Relaxed crystal structures

LuRe3B2 (P6/mmm), relaxed in r2SCAN:
{"group": "P6/mmm", "cell": {"a": 5.455, "c": 3.155}, "sites": [["Lu", "1a", 0, 0, 0], ["B", "2c", "1/3", "2/3", 0], ["Re", "3g", 0.5, 0, 0.5]]}

LuIr2Be2 (I4/mmm), relaxed in r2SCAN:
{"group": "I4/mmm", "cell": {"a": 3.883, "c": 9.631}, "sites": [["Lu", "2a", 0, 0, 0], ["Be", "4d", 0, 0.5, 0.25], ["Ir", "4e", 0, 0, 0.3686]]}

LuCo2Al3 (P6/mmm), relaxed in r2SCAN:
{"group": "P6/mmm", "cell": {"a": 5.17, "c": 3.951}, "sites": [["Lu", "1a", 0, 0, 0], ["Co", "2c", "1/3", "2/3", 0], ["Al", "3g", 0.5, 0, 0.5]]}

LuPd2Ag2 (Cmmm), relaxed in PBEsol:
{"group": "Cmmm", "cell": {"a": 3.997, "b": 20.815, "c": 4.044}, "sites": [["Pd", "2b", 0.5, 0, 0], ["Pd", "2d", 0, 0, 0.5], ["Lu", "4i", 0, 0.0934, 0], ["Pd", "4j", 0, 0.4018, 0.5], ["Ag", "4i", 0, 0.301, 0], ["Ag", "4j", 0, 0.2011, 0.5]]}

LuPd2Ag2 (Cmmm), relaxed in r2SCAN:
{"group": "Cmmm", "cell": {"a": 4.024, "b": 21.101, "c": 4.076}, "sites": [["Pd", "2b", 0.5, 0, 0], ["Pd", "2d", 0, 0, 0.5], ["Lu", "4i", 0, 0.0926, 0], ["Pd", "4j", 0, 0.4018, 0.5], ["Ag", "4i", 0, 0.3011, 0], ["Ag", "4j", 0, 0.2008, 0.5]]}

LuPd2Cu2 (Cmmm), relaxed in PBEsol:
{"group": "Cmmm", "cell": {"a": 3.959, "b": 18.803, "c": 3.979}, "sites": [["Pd", "2b", 0.5, 0, 0], ["Pd", "2d", 0, 0, 0.5], ["Lu", "4i", 0, 0.1043, 0], ["Pd", "4j", 0, 0.3876, 0.5], ["Cu", "4i", 0, 0.2901, 0], ["Cu", "4j", 0, 0.2122, 0.5]]}

LuYPd4Ag4 (Amm2), relaxed in r2SCAN:
{"group": "Amm2", "cell": {"a": 4.098, "b": 4.046, "c": 21.184}, "sites": [["Pd", "2a", 0, 0, 0.5], ["Pd", "2b", 0.5, 0, 0], ["Lu", "2a", 0, 0, 0.0915], ["Y", "2a", 0, 0, 0.9055], ["Pd", "2b", 0.5, 0, 0.4005], ["Pd", "2b", 0.5, 0, 0.597], ["Ag", "2a", 0, 0, 0.2976], ["Ag", "2a", 0, 0, 0.697], ["Ag", "2b", 0.5, 0, 0.1984], ["Ag", "2b", 0.5, 0, 0.7959]]}

LuPd2Au2 (Cmmm), relaxed in r2SCAN:
{"group": "Cmmm", "cell": {"a": 4.044, "b": 20.925, "c": 4.091}, "sites": [["Pd", "2b", 0.5, 0, 0], ["Pd", "2d", 0, 0, 0.5], ["Lu", "4i", 0, 0.0942, 0], ["Pd", "4j", 0, 0.4029, 0.5], ["Au", "4i", 0, 0.304, 0], ["Au", "4j", 0, 0.1987, 0.5]]}

LuScPd4Ag4 (Amm2), relaxed in PBEsol:
{"group": "Amm2", "cell": {"a": 4.012, "b": 3.966, "c": 20.675}, "sites": [["Pd", "2a", 0, 0, 0.4998], ["Pd", "2b", 0.5, 0, 0], ["Lu", "2a", 0, 0, 0.0955], ["Sc", "2a", 0, 0, 0.9104], ["Pd", "2b", 0.5, 0, 0.4044], ["Pd", "2b", 0.5, 0, 0.5999], ["Ag", "2a", 0, 0, 0.3064], ["Ag", "2a", 0, 0, 0.7026], ["Ag", "2b", 0.5, 0, 0.2045], ["Ag", "2b", 0.5, 0, 0.8039]]}

LuPd2Ag2 (C2/m), relaxed in r2SCAN:
{"group": "I2/m", "cell": {"a": 6.266, "b": 4.172, "c": 6.746, "beta": 95}, "sites": [["Lu", "2a", 0, 0, 0], ["Pd", "4i", 0.1995, 0, 0.4059], ["Ag", "4i", 0.5922, 0, 0.1956]]}
